Relaxed point defects in BaZrO3 (Pm-3m)

Each is one defect in a periodic cell, named by the atoms that it adds and removes. Nearby atoms may have rearranged, and its site needn't be the most stable one. Unless it was free, the lattice is the bulk crystal's, which may come from another functional.

One interstitial Co atom (Ba12CoO36Zr12, charge -1), loosely relaxed in r2SCAN:
61
Lattice="4.2051 8.4101 4.2051 4.2051 4.2051 -8.4101 -4.2051 8.4101 -4.2051" pbc="T T T"
O -0.013 10.58 -10.527
O 2.096 12.618 -9.727
Ba 0.034 8.438 -8.455
O 2.09 6.406 -8.423
O 2.114 10.275 -8.41
O 2.108 14.97 -8.393
Ba -0.076 12.613 -8.341
Zr 2.121 10.528 -6.384
O 2.163 12.612 -6.438
O 4.202 6.217 -6.326
Zr 2.098 6.303 -6.311
Zr -2.111 10.467 -6.296
O 0.018 10.527 -6.325
O 4.214 10.484 -6.326
O 6.245 12.621 -6.273
O 0.005 14.666 -6.305
Zr 2.103 14.723 -6.333
O 4.203 14.778 -6.313
O 2.188 8.393 -6.233
O 2.076 16.835 -6.141
Co -2.099 8.399 -4.571
O 2.091 2.254 -4.211
Ba -0.018 4.25 -4.192
O 2.116 6.229 -4.198
O -2.09 6.436 -4.233
Ba 0.404 8.428 -4.177
Ba 4.264 8.381 -4.234
O -2.095 10.362 -4.212
O 6.279 10.393 -4.207
O 2.132 10.613 -4.215
Ba -0.002 12.582 -4.189
Ba 4.159 12.626 -4.231
Ba 8.005 12.599 -4.218
O 2.096 14.545 -4.234
O 2.093 16.821 -2.391
Zr -2.104 6.524 -2.154
O -2.103 12.566 -2.238
O 6.212 12.621 -2.164
Zr 2.114 6.285 -2.071
O 0.014 6.398 -2.117
O 2.226 8.408 -2.124
Zr -2.104 10.306 -2.133
O 0.016 10.433 -2.118
Zr 2.126 10.537 -2.099
O 4.205 10.536 -2.093
Zr 6.287 10.503 -2.06
O -0.019 14.706 -2.125
O 4.215 14.734 -2.134
Zr 2.103 14.757 -2.124
O 2.071 4.206 -1.978
O 2.088 12.612 -2.004
Ba -0.015 4.192 -0.019
O 2.108 6.379 0
Ba 4.171 8.403 0.003
O 2.1 10.46 -0.008
Ba -0.011 12.631 -0.023
Ba 0.092 8.42 0.057
O 2.106 12.672 1.969
Zr 2.092 6.234 2.083
O 4.185 10.523 2.079
Zr 2.093 10.592 2.071

One interstitial Co atom (Ba12CoO36Zr12, atomic moments summing to 1.1 μB), loosely relaxed in r2SCAN:
61
Lattice="4.2051 8.4101 4.2051 4.2051 4.2051 -8.4101 -4.2051 8.4101 -4.2051" pbc="T T T"
O 2.113 12.615 -10.469
Ba 0.019 8.418 -8.419
O 2.109 10.522 -8.426
Ba -0.013 12.609 -8.405
O 2.087 14.729 -8.418
Zr 2.118 10.535 -6.351
O 0.007 6.327 -6.283
Zr 2.103 6.309 -6.312
O 4.2 6.29 -6.339
O 2.146 8.414 -6.33
O 6.3 8.404 -6.302
Zr -2.101 10.494 -6.285
O 0.018 10.513 -6.316
O 4.205 10.505 -6.346
O 2.131 12.619 -6.316
O 6.255 12.619 -6.342
O 0.011 14.689 -6.288
Zr 2.102 14.718 -6.311
O 4.194 14.748 -6.335
O 2.078 16.818 -6.306
O 4.189 18.925 -6.306
Ba 0.012 4.214 -4.2
O 2.158 6.297 -4.206
Co -2.102 8.417 -4.217
Ba 0.414 8.423 -4.194
Ba 4.254 8.398 -4.207
O 2.16 10.547 -4.211
O 6.251 10.48 -4.207
O -2.088 10.564 -4.208
Ba 0.005 12.609 -4.202
Ba 4.16 12.629 -4.205
Ba 7.997 12.601 -4.222
O 2.121 14.706 -4.205
O 6.254 14.73 -4.212
O 2.094 16.822 -2.164
O -2.1 4.216 -2.1
O 2.101 4.197 -2.116
Zr -2.103 6.327 -2.131
O 0.019 6.308 -2.116
Zr 2.126 6.275 -2.082
O 2.156 8.409 -2.075
Zr -2.1 10.49 -2.127
O 0.019 10.517 -2.104
Zr 2.125 10.541 -2.083
O 4.207 10.522 -2.072
Zr 6.293 10.491 -2.067
O 2.111 12.623 -2.115
O 6.268 12.614 -2.086
O -0.017 14.716 -2.11
Zr 2.102 14.741 -2.084
Ba -0.013 4.197 -0.014
O 2.105 6.289 -0.005
Ba 0.013 8.419 -0.016
Ba 4.191 8.402 0.006
O 2.102 10.531 -0.002
O 6.302 10.508 0.007
Ba -0.004 12.624 -0.011
O 2.089 14.675 -0.004
Zr 2.082 6.281 2.077
Zr 2.08 10.548 2.075
O 4.188 10.514 2.108

One interstitial Co atom (Ba12CoO36Zr12, charge +2, atomic moments summing to 1 μB), loosely relaxed in r2SCAN:
61
Lattice="4.2051 8.4101 4.2051 4.2051 4.2051 -8.4101 -4.2051 8.4101 -4.2051" pbc="T T T"
Zr 2.105 10.48 -10.481
Zr 2.106 14.717 -10.484
Ba 4.182 8.379 -8.408
O 2.121 10.565 -8.439
Ba -0.015 12.602 -8.427
O 2.075 14.65 -8.436
Ba 4.192 16.831 -8.41
O 4.204 6.286 -6.368
Zr -2.11 10.515 -6.353
O 4.191 14.76 -6.353
O 2.052 16.791 -6.353
O -0.004 6.3 -6.261
Zr 2.1 6.292 -6.315
O 2.124 8.406 -6.336
O 0.009 10.516 -6.332
Zr 2.116 10.538 -6.337
O 4.201 10.463 -6.338
O 2.148 12.613 -6.277
O 6.229 12.6 -6.336
O 0.008 14.644 -6.276
Zr 2.1 14.702 -6.315
O 4.191 18.889 -6.297
O -2.095 8.396 -6.157
Ba 0.019 4.206 -4.221
O 2.173 6.27 -4.204
O -2.146 6.531 -4.209
Co -2.105 8.395 -4.212
Ba 0.508 8.406 -4.19
Ba 4.253 8.406 -4.204
O -2.065 10.258 -4.216
O 2.145 10.54 -4.206
O 6.262 10.454 -4.219
Ba 0.007 12.574 -4.219
Ba 4.153 12.588 -4.22
Ba 7.897 12.59 -4.233
O 6.232 14.726 -4.221
O 2.125 14.753 -4.194
Ba 4.213 16.803 -4.203
O 2.079 18.839 -4.19
O -2.115 8.394 -2.269
O -2.104 12.568 -2.203
O 0.01 6.295 -2.146
Zr 2.124 6.264 -2.077
O 2.177 8.394 -2.089
O 0.013 10.491 -2.098
Zr 2.126 10.527 -2.075
O 4.205 10.53 -2.086
Zr 6.289 10.456 -2.087
O 6.281 12.589 -2.088
O -0.018 14.708 -2.122
Zr 2.094 14.688 -2.146
O 2.099 4.16 -2.03
O 2.099 12.632 -2.017
O 2.089 6.306 -0.01
Ba 0.026 8.396 -0.006
Ba 4.175 8.394 -0.008
O 2.11 10.483 -0.004
O 2.101 12.629 2.016
Zr 2.074 6.263 2.06
Zr 2.076 10.525 2.063
O 4.19 10.495 2.131

One interstitial Co atom (Ba12CoO36Zr12, charge +4, atomic moments summing to 2.9 μB), loosely relaxed in r2SCAN:
61
Lattice="4.2051 8.4101 4.2051 4.2051 4.2051 -8.4101 -4.2051 8.4101 -4.2051" pbc="T T T"
Zr 2.108 10.421 -10.429
Zr 2.109 14.781 -10.436
Ba 4.171 8.385 -8.393
O 2.098 10.596 -8.438
Ba -0.028 12.625 -8.419
O 2.084 14.624 -8.441
Ba 4.179 16.812 -8.388
O 4.226 6.243 -6.383
O 4.202 10.474 -6.354
Zr -2.113 10.574 -6.405
O 2.074 16.792 -6.363
Zr 2.1 6.292 -6.315
O 2.151 8.406 -6.343
O -0.013 10.476 -6.288
Zr 2.12 10.542 -6.317
O 2.127 12.613 -6.266
O 6.224 12.599 -6.339
O 0.007 14.653 -6.286
Zr 2.1 14.702 -6.315
O 4.193 14.752 -6.343
O 4.213 18.929 -6.342
O -0.026 6.341 -6.246
O -2.099 8.394 -5.995
O 2.174 6.263 -4.205
O -2.131 6.614 -4.209
Co -2.105 8.395 -4.212
Ba 0.569 8.407 -4.199
Ba 4.244 8.42 -4.191
O -2.08 10.177 -4.215
O 6.245 10.448 -4.226
O 2.161 10.546 -4.198
Ba 0.02 12.592 -4.242
Ba 4.163 12.574 -4.233
Ba 7.835 12.588 -4.225
O 6.231 14.732 -4.22
O 2.116 14.78 -4.189
Ba 4.228 16.78 -4.211
O 2.102 18.809 -4.191
O -2.111 8.396 -2.43
O -0.011 6.327 -2.157
O -2.097 12.569 -2.224
Zr 2.091 14.624 -2.194
Zr 2.127 6.283 -2.077
O 2.182 8.396 -2.086
O -0.008 10.463 -2.136
Zr 2.125 10.512 -2.066
O 4.203 10.52 -2.071
Zr 6.285 10.453 -2.107
O 6.254 12.589 -2.081
O 0.004 14.736 -2.083
O 2.096 4.16 -2.026
O 2.093 12.631 -1.997
O 2.098 6.301 -0.014
Ba 0.046 8.4 0.017
Ba 4.154 8.389 -0.032
O 2.102 10.488 -0.001
Ba 4.233 12.609 -0.031
O 2.103 12.63 2.011
Zr 2.076 6.278 2.051
Zr 2.072 10.507 2.063
O 4.211 10.462 2.142

One interstitial Ni atom (Ba12NiO36Zr12, charge +4, atomic moments summing to 1.8 μB), loosely relaxed in r2SCAN:
61
Lattice="4.2051 8.4101 4.2051 4.2051 4.2051 -8.4101 -4.2051 8.4101 -4.2051" pbc="T T T"
Zr 2.112 10.455 -10.437
Zr 2.117 14.778 -10.441
Ba 4.179 8.405 -8.404
O 2.087 10.608 -8.431
Ba -0.016 12.641 -8.411
O 2.098 14.635 -8.436
Ba 4.172 16.824 -8.397
O 4.221 6.264 -6.363
O 4.204 10.494 -6.362
Zr -2.111 10.572 -6.39
O 2.09 16.809 -6.36
Zr 2.103 6.308 -6.312
O -0.015 6.353 -6.259
O 2.153 8.422 -6.333
O -0.004 10.488 -6.277
Zr 2.13 10.559 -6.316
O 2.119 12.629 -6.26
O 6.239 12.615 -6.334
O 0.011 14.681 -6.297
Zr 2.103 14.719 -6.312
O 4.195 14.757 -6.326
O 4.211 18.95 -6.345
O -2.096 8.409 -6.031
Ba 0.027 4.212 -4.22
O 2.161 6.282 -4.203
O -2.108 6.6 -4.204
Ni -2.102 8.411 -4.209
Ba 0.537 8.425 -4.189
Ba 4.261 8.433 -4.187
O -2.097 10.222 -4.214
O 2.168 10.549 -4.197
O 6.245 10.478 -4.221
Ba 0.03 12.612 -4.227
Ba 4.157 12.593 -4.23
Ba 7.872 12.603 -4.228
O 6.251 14.747 -4.215
O 2.109 14.802 -4.187
Ba 4.225 16.798 -4.21
O 2.12 18.83 -4.192
O -2.108 8.413 -2.387
Zr 2.089 14.659 -2.181
O 0.004 2.082 -2.073
O -0.003 6.33 -2.141
Zr 2.135 6.294 -2.073
O 2.174 8.412 -2.085
O 0 10.495 -2.144
Zr 2.13 10.533 -2.068
O 4.207 10.533 -2.057
Zr 6.282 10.468 -2.103
O 6.259 12.606 -2.084
O 0.002 14.737 -2.071
O 2.115 4.174 -2.02
O 2.11 12.649 -1.995
O 2.113 6.32 -0.009
Ba 0.043 8.413 0.017
Ba 4.163 8.41 -0.025
O 2.093 10.502 0.001
O 2.096 4.173 1.985
O 2.091 12.648 2.01
Zr 2.076 6.288 2.06
Zr 2.071 10.527 2.065

One interstitial Ni atom (Ba12NiO36Zr12), loosely relaxed in r2SCAN:
61
Lattice="4.2051 8.4101 4.2051 4.2051 4.2051 -8.4101 -4.2051 8.4101 -4.2051" pbc="T T T"
O -0.009 10.565 -10.522
Zr 2.102 14.624 -10.503
O 2.103 12.626 -9.956
O 2.087 6.401 -8.414
Ba 0.027 8.425 -8.442
Ba 4.185 8.404 -8.416
O 2.113 10.302 -8.412
Ba -0.034 12.622 -8.374
O 2.103 14.96 -8.401
O 2.146 12.616 -6.459
Zr 2.119 10.534 -6.366
O 4.2 6.249 -6.329
O 0.001 6.333 -6.319
Zr 2.09 6.316 -6.3
Zr -2.11 10.486 -6.314
O 0.01 10.516 -6.314
O 4.211 10.493 -6.311
O 6.252 12.616 -6.251
O 0.005 14.676 -6.306
Zr 2.105 14.726 -6.326
O 4.204 14.761 -6.318
O 2.162 8.405 -6.214
O 2.081 16.833 -6.142
Ni -2.099 8.315 -4.62
O 2.09 2.278 -4.201
Ba -0.011 4.249 -4.196
O 2.114 6.23 -4.192
O -2.104 6.406 -4.217
Ba 0.407 8.441 -4.153
Ba 4.254 8.406 -4.218
O -2.087 10.277 -4.198
O 6.295 10.407 -4.202
O 2.121 10.616 -4.211
Ba 0.007 12.587 -4.198
Ba 4.162 12.62 -4.224
Ba 8.001 12.622 -4.19
O 2.097 14.528 -4.235
O 2.093 16.825 -2.431
O 6.231 12.625 -2.168
Zr 2.119 6.283 -2.068
Zr -2.1 6.43 -2.12
O 0.013 6.371 -2.125
O 2.2 8.413 -2.137
O 0.015 10.463 -2.112
Zr 2.128 10.548 -2.084
O 4.207 10.529 -2.102
Zr 6.287 10.502 -2.058
O -0.014 14.713 -2.12
Zr 2.102 14.734 -2.15
O 2.083 4.194 -1.955
O 2.097 12.62 -2.001
O 2.101 6.399 0.003
Ba 0.047 8.422 0.031
Ba 4.177 8.41 0.001
O 2.114 10.45 0
Ba 0.001 12.642 -0.007
O 2.105 4.166 1.963
O 2.111 12.653 1.994
Zr 2.092 6.26 2.084
O 4.194 10.508 2.115
Zr 2.089 10.572 2.078

One interstitial Ni atom (Ba12NiO36Zr12, charge +3, atomic moments summing to 0.9 μB), loosely relaxed in r2SCAN:
61
Lattice="4.2051 8.4101 4.2051 4.2051 4.2051 -8.4101 -4.2051 8.4101 -4.2051" pbc="T T T"
Zr 2.108 10.48 -10.434
Zr 2.111 14.751 -10.443
Ba 0.025 8.391 -8.404
Ba 4.183 8.387 -8.401
O 2.099 10.61 -8.423
Ba -0.023 12.637 -8.424
O 2.1 14.639 -8.431
Ba 4.191 16.842 -8.399
O 4.217 6.283 -6.362
Zr -2.107 10.546 -6.394
O 4.204 10.492 -6.36
O 2.074 16.807 -6.365
O -0.011 6.335 -6.26
Zr 2.103 6.309 -6.311
O 2.142 8.425 -6.332
O 0.001 10.511 -6.288
Zr 2.122 10.558 -6.309
O 2.134 12.631 -6.258
O 6.245 12.618 -6.333
O 0.013 14.674 -6.295
Zr 2.103 14.719 -6.311
O 4.194 14.764 -6.328
O 4.205 18.928 -6.336
O -2.109 8.411 -6.083
Ba 0.023 4.229 -4.222
O 2.161 6.281 -4.203
O -2.115 6.621 -4.203
Ni -2.102 8.411 -4.208
Ba 0.531 8.425 -4.191
Ba 4.235 8.43 -4.193
O -2.089 10.202 -4.214
O 6.245 10.471 -4.226
O 2.167 10.556 -4.192
Ba 0.016 12.596 -4.224
Ba 4.175 12.597 -4.226
Ba 7.881 12.602 -4.227
O 6.25 14.746 -4.215
O 2.106 14.799 -4.191
O 2.108 18.827 -4.2
O -2.094 8.411 -2.333
Zr 2.095 14.686 -2.179
O -0.002 2.106 -2.079
O 0.004 6.306 -2.134
Zr 2.132 6.286 -2.077
O 2.167 8.41 -2.085
O 0.007 10.516 -2.135
Zr 2.129 10.537 -2.066
O 4.208 10.535 -2.059
Zr 6.29 10.469 -2.109
O 6.269 12.603 -2.087
O -0.005 14.717 -2.079
O 2.111 4.164 -2.023
O 2.113 12.658 -2.003
O 2.113 6.309 -0.01
Ba 0.057 8.417 0.004
Ba 4.149 8.405 -0.012
O 2.094 10.513 0.002
O 2.093 4.165 1.996
O 2.096 12.658 2.014
Zr 2.078 6.285 2.057
Zr 2.075 10.537 2.069

One interstitial Ni atom (Ba26NiO78Zr26, charge +2), loosely relaxed in r2SCAN:
131
Lattice="12.6152 4.2051 0 0 12.6152 -4.2051 4.2051 0 12.6152" pbc="T T T"
O 2.107 12.615 -2.316
O 2.102 8.431 -2.189
O 6.303 8.407 -2.091
Zr 2.104 10.477 -2.072
O 4.213 10.517 -2.109
Zr 6.332 10.486 -2.072
O 8.418 10.495 -2.085
Zr 10.513 10.506 -2.106
O 6.351 12.615 -2.075
O 10.508 12.609 -2.104
O 8.411 14.717 -2.068
Zr 10.494 14.694 -2.074
O 12.609 14.724 -2.106
O 2.108 1.891 -0.002
O 6.359 2.126 0.004
Ba 4.24 4.214 0.004
Ba 8.35 4.207 0.004
Ba 12.117 4.203 -0.004
O 6.302 6.302 0.011
O 10.46 6.326 -0.003
O 2.105 6.353 -0.015
Ba 4.226 8.4 0.01
Ba 8.408 8.4 0.008
Ba 12.576 8.412 -0.003
O 6.312 10.503 0.016
O 10.526 10.503 -0.001
O 2.11 10.595 -0.031
Ba 4.239 12.617 0.007
Ba 8.41 12.607 0.008
Ba 12.599 12.605 0.008
O 10.508 14.707 0.005
O 2.102 4.181 2.004
Zr 2.103 2.137 2.131
O 4.213 2.101 2.1
Zr 6.329 2.13 2.139
O 6.317 4.215 2.122
O 10.467 4.207 2.12
Zr 2.101 6.317 2.081
O 4.203 6.3 2.1
Zr 6.306 6.32 2.122
O 8.4 6.333 2.125
Zr 10.49 6.333 2.129
O 12.609 6.304 2.095
O 2.108 8.412 2.068
O 6.291 8.421 2.139
O 10.506 8.414 2.108
Zr 2.1 10.518 2.097
O 4.204 10.512 2.1
Zr 6.308 10.52 2.108
O 8.408 10.512 2.116
Zr 10.51 10.512 2.099
O 12.618 10.504 2.096
O 2.11 12.613 2.124
O 6.3 12.616 2.08
O 10.514 12.612 2.112
Zr 10.513 14.717 2.102
O 12.617 14.716 2.083
O 2.105 2.024 4.173
O 6.307 2.114 4.223
Ba 4.228 4.218 4.213
Ba 8.408 4.216 4.214
Ba 12.581 4.206 4.209
O 2.117 6.287 4.18
O 6.294 6.327 4.229
O 10.503 6.313 4.209
Ba 4.183 8.396 4.195
Ba 8.424 8.405 4.208
Ba 12.602 8.414 4.201
O 10.523 10.505 4.2
O 6.306 10.59 4.236
Ba 4.172 12.613 4.198
Ba 8.444 12.613 4.2
Ba 12.618 12.603 4.194
O 10.519 14.728 4.198
O 14.718 14.705 4.186
O 4.207 2.102 6.309
Zr 6.311 2.096 6.311
O 8.409 2.103 6.325
O 6.303 4.202 6.34
O 10.513 4.207 6.296
O 4.208 6.314 6.309
Zr 6.31 6.297 6.327
O 8.409 6.316 6.312
Zr 10.516 6.307 6.31
O 12.618 6.307 6.293
Zr 14.719 6.299 6.301
O 10.521 8.405 6.301
O 14.735 8.399 6.269
O 4.198 10.514 6.308
Zr 6.308 10.477 6.278
O 8.418 10.514 6.315
Zr 10.536 10.486 6.28
O 12.626 10.487 6.284
Zr 14.72 10.498 6.286
O 10.558 12.612 6.287
O 14.709 12.604 6.287
Zr 10.532 14.74 6.277
O 12.615 14.717 6.272
Zr 14.698 14.689 6.27
O 6.308 8.433 6.405
O 6.304 12.615 6.518
O 6.301 2.021 8.439
Ba 4.184 4.214 8.399
Ba 8.428 4.214 8.401
Ba 12.616 4.212 8.4
O 6.307 6.262 8.423
O 10.5 6.316 8.409
O 14.714 6.316 8.393
Ba 4.171 8.4 8.405
Ba 8.451 8.406 8.411
Ba 12.618 8.42 8.401
O 10.567 10.494 8.412
O 14.724 10.517 8.397
O 6.303 10.726 8.41
Ni 6.307 12.616 8.409
Ba 8.908 12.616 8.413
Ba 12.676 12.611 8.405
O 14.667 14.693 8.404
O 4.198 2.098 10.518
Zr 6.306 2.137 10.48
O 8.416 2.096 10.513
O 10.518 4.21 10.513
O 14.676 4.204 10.484
O 4.209 6.307 10.51
Zr 6.308 6.307 10.512
O 8.408 6.307 10.513
Zr 10.513 6.313 10.514
O 12.608 6.324 10.494
Zr 14.693 6.334 10.481
O 14.723 8.413 10.499
O 6.31 4.184 10.596

One interstitial Ni atom (Ba26NiO78Zr26, charge +1, atomic moments summing to 1 μB), relaxed in r2SCAN:
131
Lattice="12.6152 4.2051 0 0 12.6152 -4.2051 4.2051 0 12.6152" pbc="T T T"
O 0.003 6.315 -2.104
O 2.107 8.421 -2.131
O 6.298 8.408 -2.087
Zr 2.105 10.502 -2.093
O 4.219 10.524 -2.111
Zr 6.335 10.488 -2.073
O 8.423 10.489 -2.085
Zr 10.519 10.509 -2.102
O 2.095 12.617 -2.15
O 6.358 12.615 -2.083
O 10.499 12.611 -2.096
O 8.408 14.724 -2.071
Zr 10.493 14.697 -2.072
O 12.603 14.719 -2.104
O 2.106 2.055 -0.002
O 6.358 2.124 0
Ba 4.214 4.204 0.003
Ba 8.35 4.211 0.001
Ba 12.142 4.206 -0.002
O 2.102 6.325 -0.007
O 6.308 6.299 0.003
O 10.46 6.327 -0.002
Ba 4.209 8.403 0.009
Ba 8.412 8.404 0.012
Ba 12.599 8.407 0.001
O 2.107 10.536 -0.015
O 6.313 10.511 0.009
O 10.521 10.503 -0.001
Ba 4.221 12.615 -0.001
Ba 8.406 12.607 0.016
Ba 12.613 12.606 0.008
O 10.509 14.712 0.006
Zr 2.101 2.116 2.112
O 4.216 2.095 2.101
Zr 6.325 2.127 2.136
O 2.104 4.195 2.067
O 6.311 4.213 2.12
O 10.466 4.207 2.116
Zr 2.1 6.311 2.093
O 4.201 6.307 2.1
Zr 6.299 6.321 2.111
O 8.396 6.327 2.121
Zr 10.486 6.334 2.129
O 12.6 6.31 2.097
O 2.102 8.412 2.087
O 6.297 8.418 2.112
O 10.503 8.416 2.113
Zr 2.102 10.516 2.094
O 4.204 10.511 2.102
Zr 6.306 10.518 2.109
O 8.408 10.516 2.109
Zr 10.511 10.518 2.097
O 12.615 10.506 2.102
O 2.105 12.615 2.101
O 6.303 12.617 2.104
O 10.515 12.616 2.105
Zr 10.512 14.718 2.102
O 12.616 14.719 2.089
O 2.101 2.082 4.191
O 6.308 2.109 4.217
Ba 4.209 4.215 4.212
Ba 8.412 4.217 4.219
Ba 12.597 4.207 4.2
O 2.112 6.298 4.195
O 6.297 6.32 4.214
O 10.504 6.311 4.209
Ba 4.201 8.403 4.198
Ba 8.404 8.414 4.211
Ba 12.621 8.408 4.2
O 6.308 10.533 4.217
O 10.52 10.51 4.2
Ba 4.188 12.617 4.207
Ba 8.427 12.615 4.21
Ba 12.612 12.605 4.191
O 10.516 14.725 4.198
O 14.716 14.712 4.192
O 4.204 2.105 6.306
Zr 6.307 2.101 6.315
O 8.408 2.103 6.319
O 6.307 4.206 6.319
O 10.51 4.205 6.304
O 4.208 6.31 6.31
Zr 6.309 6.306 6.316
O 8.409 6.316 6.307
Zr 10.514 6.304 6.313
O 12.616 6.307 6.3
Zr 14.718 6.304 6.301
O 6.304 8.422 6.341
O 10.523 8.406 6.296
O 14.728 8.404 6.296
O 4.193 10.521 6.307
Zr 6.308 10.501 6.297
O 8.424 10.511 6.313
Zr 10.539 10.488 6.28
O 12.629 10.494 6.287
Zr 14.726 10.501 6.298
O 6.314 12.616 6.345
O 10.556 12.614 6.291
O 14.714 12.609 6.29
Zr 10.531 14.739 6.277
O 12.616 14.713 6.276
Zr 14.699 14.695 6.273
O 6.3 2.085 8.423
Ba 4.201 4.213 8.401
Ba 8.411 4.215 8.402
Ba 12.619 4.214 8.395
O 6.308 6.294 8.415
O 10.502 6.318 8.41
O 14.712 6.31 8.4
Ba 4.195 8.412 8.406
Ba 8.426 8.415 8.408
Ba 12.612 8.417 8.398
O 10.566 10.495 8.411
O 14.716 10.523 8.406
O 6.302 10.566 8.409
Ni 6.306 12.618 8.405
Ba 8.882 12.614 8.413
Ba 12.673 12.61 8.408
O 14.667 14.697 8.408
O 4.19 2.094 10.52
Zr 6.304 2.115 10.501
O 8.421 2.104 10.511
O 6.303 4.197 10.537
O 10.525 4.21 10.505
O 14.666 4.206 10.493
Zr 6.307 6.308 10.512
O 8.407 6.303 10.513
Zr 10.506 6.312 10.511
O 12.602 6.332 10.494
Zr 14.691 6.333 10.483
O 14.726 8.413 10.497
